Relaxed structures: Im-3m Nb(110) on Cmcm YBO3(100)

15 cells of Nb(110) on 2 of YBO3(100), with [1-1-1] along [001]; the film is strained by +4.8% and −4.7% in the plane and −0.6% along its normal. The learned potential PET-MAD placed the film on the substrate, for up to three pairs of terminations. DFT then relaxed up to 6 Å on each side of the interface, with the rest of the substrate held and the rest of the film rigid, and the same atoms of each slab alone.

The interface (B48Nb75O144Y48), relaxed in r2SCAN+rVV10:
315
Lattice="0 8.8158 0 -13.0382 0 0 0 0 46.08" pbc="T T F"
O -10.997 0.922 6.795
O -4.478 0.922 6.795
O -10.997 3.487 6.797
O -4.478 3.487 6.797
O -8.557 5.329 6.794
O -2.038 5.329 6.794
O -8.558 7.894 6.794
O -2.039 7.894 6.794
Y -6.52 0 7.124
Y 0 0 7.124
Y -13.036 4.41 7.124
Y -6.516 4.41 7.124
B -11.247 2.205 7.361
B -4.728 2.205 7.361
B -8.31 6.612 7.358
B -1.791 6.612 7.358
O -12.817 2.204 7.536
O -6.298 2.204 7.536
O -6.737 6.612 7.535
O -0.218 6.612 7.535
Y -9.779 0 8.589
Y -3.26 0 8.589
Y -9.778 4.408 8.592
Y -3.259 4.408 8.592
O -10.577 2.203 8.738
O -4.058 2.203 8.738
O -8.979 6.611 8.736
O -2.459 6.611 8.736
O -7.74 0.928 8.828
O -1.221 0.928 8.828
B -7.05 2.205 8.832
B -0.531 2.205 8.832
O -7.735 3.486 8.829
O -1.216 3.486 8.829
O -11.816 5.336 8.83
O -5.297 5.336 8.83
B -12.507 6.613 8.833
B -5.987 6.613 8.833
O -11.821 7.893 8.831
O -5.302 7.893 8.831
O -12.681 2.203 10.008
O -6.162 2.203 10.008
O -6.876 6.61 10.008
O -0.357 6.61 10.008
B -11.155 2.203 10.134
B -4.636 2.203 10.134
B -8.402 6.611 10.134
B -1.883 6.611 10.134
Y -6.52 0 10.754
Y 0 0 10.754
O -10.814 0.961 10.757
O -4.295 0.961 10.757
O -10.813 3.446 10.755
O -4.294 3.446 10.755
Y -6.519 4.407 10.754
Y 0 4.407 10.754
O -8.744 5.369 10.757
O -2.225 5.369 10.757
O -8.743 7.854 10.756
O -2.224 7.854 10.756
Y -9.779 0 12.512
Y -3.26 0 12.512
O -7.551 0.953 12.455
O -1.032 0.953 12.455
O -7.551 3.455 12.455
O -1.032 3.455 12.455
Y -9.779 4.408 12.512
Y -3.26 4.408 12.512
O -12.006 5.361 12.455
O -5.487 5.361 12.455
O -12.006 7.862 12.455
O -5.487 7.862 12.455
B -7.911 2.204 13.073
B -1.392 2.204 13.073
B -11.646 6.612 13.073
B -5.127 6.612 13.073
O -9.411 2.204 13.209
O -2.892 2.204 13.209
O -10.146 6.612 13.209
O -3.627 6.612 13.209
Y -6.519 0 14.439
Y 0 0 14.439
O -10.986 0.935 14.439
O -4.467 0.935 14.439
B -10.278 2.204 14.439
O -7.285 2.204 14.439
B -3.759 2.204 14.439
O -0.766 2.204 14.439
O -10.986 3.472 14.439
O -4.467 3.472 14.439
Y -6.519 4.408 14.439
Y 0 4.408 14.439
O -8.572 5.343 14.439
O -2.052 5.343 14.439
O -12.272 6.612 14.439
B -9.279 6.612 14.439
O -5.753 6.612 14.439
B -2.76 6.612 14.439
O -8.572 7.88 14.439
O -2.052 7.88 14.439
O -9.411 2.204 15.669
O -2.892 2.204 15.669
O -10.146 6.612 15.669
O -3.627 6.612 15.669
B -7.911 2.204 15.805
B -1.392 2.204 15.805
B -11.646 6.612 15.805
B -5.127 6.612 15.805
Y -9.779 0 16.366
Y -3.26 0 16.366
O -7.551 0.953 16.423
O -1.032 0.953 16.423
O -7.551 3.455 16.423
O -1.032 3.455 16.423
Y -9.779 4.408 16.366
Y -3.26 4.408 16.366
O -12.006 5.361 16.423
O -5.487 5.361 16.423
O -12.006 7.862 16.423
O -5.487 7.862 16.423
O -10.81 0.953 18.109
O -4.291 0.953 18.109
O -10.81 3.455 18.109
O -4.291 3.455 18.109
O -8.747 5.361 18.109
O -2.228 5.361 18.109
O -8.747 7.862 18.109
O -2.228 7.862 18.109
Y -6.519 0 18.166
Y 0 0 18.166
Y -6.519 4.408 18.166
Y 0 4.408 18.166
B -11.17 2.204 18.728
B -4.651 2.204 18.728
B -8.387 6.612 18.728
B -1.868 6.612 18.728
O -12.671 2.204 18.863
O -6.152 2.204 18.863
O -6.887 6.612 18.863
O -0.368 6.612 18.863
Y -9.779 0 20.093
Y -3.26 0 20.093
O -7.726 0.935 20.093
O -1.207 0.935 20.093
O -10.545 2.204 20.093
B -7.018 2.204 20.093
O -4.026 2.204 20.093
B -0.499 2.204 20.093
O -7.726 3.472 20.093
O -1.207 3.472 20.093
Y -9.779 4.408 20.093
Y -3.26 4.408 20.093
O -11.831 5.343 20.093
O -5.312 5.343 20.093
B -12.539 6.612 20.093
O -9.013 6.612 20.093
B -6.02 6.612 20.093
O -2.494 6.612 20.093
O -11.831 7.88 20.093
O -5.312 7.88 20.093
O -12.671 2.204 21.324
O -6.152 2.204 21.324
O -6.887 6.612 21.324
O -0.368 6.612 21.324
B -11.17 2.204 21.459
B -4.651 2.204 21.459
B -8.387 6.612 21.459
B -1.868 6.612 21.459
Y -6.519 0 22.02
Y 0 0 22.02
Y -6.519 4.408 22.02
Y 0 4.408 22.02
O -10.81 0.953 22.077
O -4.291 0.953 22.077
O -10.81 3.455 22.077
O -4.291 3.455 22.077
O -8.747 5.361 22.077
O -2.228 5.361 22.077
O -8.747 7.862 22.077
O -2.228 7.862 22.077
Y -3.254 0 23.79
O -7.551 0.953 23.759
O -1 0.964 23.792
O -7.542 3.453 23.768
O -1 3.45 23.79
Y -9.778 4.405 23.816
Y -3.255 4.408 23.792
O -12.018 5.359 23.787
O -5.516 5.367 23.802
O -5.514 7.847 23.794
O -12.006 7.861 23.775
Y -9.78 8.814 23.806
B -7.896 2.204 24.374
B -1.373 2.211 24.394
B -11.656 6.61 24.386
B -5.137 6.605 24.406
O -9.406 2.211 24.502
O -2.884 2.207 24.47
O -10.146 6.6 24.502
O -3.629 6.611 24.479
O -4.495 0.943 25.643
O -10.98 0.955 25.72
B -10.258 2.215 25.728
O -7.265 2.19 25.741
B -3.784 2.21 25.659
O -4.496 3.473 25.651
O -8.563 5.331 25.74
O -2.019 5.344 25.661
B -9.276 6.594 25.714
B -2.733 6.606 25.673
O -8.555 7.856 25.695
O -2.017 7.872 25.658
Y -13.029 0.027 25.818
O -0.791 2.212 25.812
O -10.972 3.478 25.766
Y -6.517 4.416 25.834
O -12.265 6.626 25.77
O -5.724 6.61 25.831
Y -6.513 8.787 25.783
Y -13.025 4.405 25.853
O -9.377 2.197 26.943
O -2.963 2.211 26.892
O -10.133 6.609 26.938
O -3.556 6.602 26.909
B -7.885 2.159 27.09
B -11.618 6.647 27.109
B -1.474 2.214 27.164
B -5.048 6.613 27.198
Y -3.262 0.004 27.428
Y -3.266 4.407 27.462
Y -9.744 8.807 27.523
O -7.538 0.885 27.696
Y -9.746 4.402 27.653
O -11.948 7.922 27.728
O -1.181 0.963 27.814
O -7.483 3.372 27.757
O -1.162 3.455 27.819
O -11.997 5.425 27.778
O -5.375 5.384 27.864
O -5.323 7.863 27.855
Nb -7.111 0.401 29.803
Nb -7.063 3.208 29.861
Nb -12.257 5.534 29.901
Nb -12.18 8.321 29.859
Nb -1.715 0.728 30.029
Nb -1.713 3.752 30.105
Nb -7.096 6.083 30.144
Nb -4.521 8.031 30.1
Nb -12.163 2.578 30.227
Nb -4.509 4.947 30.174
Nb -4.348 2.025 30.267
Nb -1.908 6.736 30.275
Nb -9.572 7.283 30.346
Nb -9.695 1.443 30.357
Nb -9.661 4.385 30.545
Nb -5.722 1.139 32.395
Nb -0.502 1.69 32.4
Nb -8.298 2.289 32.447
Nb -3.087 2.884 32.443
Nb -5.723 4.053 32.414
Nb -0.509 4.679 32.422
Nb -3.127 5.84 32.443
Nb -5.725 7.042 32.385
Nb -0.502 7.601 32.407
Nb -8.288 8.181 32.445
Nb -3.106 8.777 32.446
Nb -10.952 0.55 32.465
Nb -10.976 3.475 32.543
Nb -8.281 5.259 32.525
Nb -10.96 6.45 32.461
Nb -7.013 0.255 34.77
Nb -1.798 0.843 34.77
Nb -9.62 1.43 34.77
Nb -4.405 2.018 34.77
Nb -12.228 2.606 34.77
Nb -7.013 3.194 34.77
Nb -1.798 3.781 34.77
Nb -9.62 4.369 34.77
Nb -4.405 4.957 34.77
Nb -12.228 5.544 34.77
Nb -7.013 6.132 34.77
Nb -1.798 6.72 34.77
Nb -9.62 7.308 34.77
Nb -4.405 7.895 34.77
Nb -12.228 8.483 34.77
Nb -10.927 0.549 37.095
Nb -5.712 1.137 37.095
Nb -0.497 1.724 37.095
Nb -8.32 2.312 37.095
Nb -3.104 2.9 37.095
Nb -10.927 3.488 37.095
Nb -5.712 4.075 37.095
Nb -0.497 4.663 37.095
Nb -8.32 5.251 37.095
Nb -3.104 5.839 37.095
Nb -10.927 6.426 37.095
Nb -5.712 7.014 37.095
Nb -0.497 7.602 37.095
Nb -8.32 8.19 37.095
Nb -3.104 8.777 37.095
Nb -7.015 0.249 39.323
Nb -1.799 0.837 39.323
Nb -9.622 1.424 39.323
Nb -4.407 2.012 39.323
Nb -12.23 2.6 39.323
Nb -7.015 3.187 39.323
Nb -1.799 3.775 39.323
Nb -9.622 4.363 39.323
Nb -4.407 4.951 39.323
Nb -12.23 5.538 39.323
Nb -7.015 6.126 39.323
Nb -1.799 6.714 39.323
Nb -9.622 7.301 39.323
Nb -4.407 7.889 39.323
Nb -12.23 8.477 39.323

The strained slab of Im-3m Nb(110) alone (Nb75), relaxed in r2SCAN+rVV10:
75
Lattice="0 8.8158 0 -13.0382 0 0 0 0 22.4" pbc="T T F"
Nb -6.962 0.25 6.615
Nb -1.747 0.837 6.615
Nb -9.57 1.425 6.615
Nb -4.354 2.013 6.615
Nb -12.177 2.6 6.615
Nb -6.962 3.188 6.615
Nb -1.747 3.776 6.615
Nb -9.57 4.364 6.615
Nb -4.354 4.951 6.615
Nb -12.177 5.539 6.615
Nb -6.962 6.127 6.615
Nb -1.747 6.715 6.615
Nb -9.57 7.302 6.615
Nb -4.354 7.89 6.615
Nb -12.177 8.478 6.615
Nb -10.871 0.542 8.848
Nb -5.656 1.13 8.848
Nb -0.441 1.718 8.848
Nb -8.264 2.305 8.848
Nb -3.048 2.893 8.848
Nb -10.871 3.481 8.848
Nb -5.656 4.069 8.848
Nb -0.441 4.656 8.848
Nb -8.264 5.244 8.848
Nb -3.048 5.832 8.848
Nb -10.871 6.42 8.848
Nb -5.656 7.007 8.848
Nb -0.441 7.595 8.848
Nb -8.264 8.183 8.848
Nb -3.048 8.771 8.848
Nb -6.958 0.249 11.198
Nb -1.743 0.837 11.198
Nb -9.566 1.425 11.198
Nb -4.351 2.013 11.198
Nb -12.174 2.6 11.198
Nb -6.958 3.188 11.198
Nb -1.743 3.776 11.198
Nb -9.566 4.363 11.198
Nb -4.351 4.951 11.198
Nb -12.174 5.539 11.198
Nb -6.958 6.127 11.198
Nb -1.743 6.714 11.198
Nb -9.566 7.302 11.198
Nb -4.351 7.89 11.198
Nb -12.174 8.477 11.198
Nb -10.873 0.544 13.524
Nb -5.658 1.131 13.524
Nb -0.442 1.719 13.524
Nb -8.265 2.307 13.524
Nb -3.05 2.894 13.524
Nb -10.873 3.482 13.524
Nb -5.658 4.07 13.524
Nb -0.442 4.658 13.524
Nb -8.265 5.245 13.524
Nb -3.05 5.833 13.524
Nb -10.873 6.421 13.524
Nb -5.658 7.008 13.524
Nb -0.442 7.596 13.524
Nb -8.265 8.184 13.524
Nb -3.05 8.772 13.524
Nb -6.96 0.243 15.752
Nb -1.745 0.831 15.752
Nb -9.568 1.419 15.752
Nb -4.352 2.006 15.752
Nb -12.175 2.594 15.752
Nb -6.96 3.182 15.752
Nb -1.745 3.77 15.752
Nb -9.568 4.357 15.752
Nb -4.352 4.945 15.752
Nb -12.175 5.533 15.752
Nb -6.96 6.12 15.752
Nb -1.745 6.708 15.752
Nb -9.568 7.296 15.752
Nb -4.352 7.884 15.752
Nb -12.175 8.471 15.752
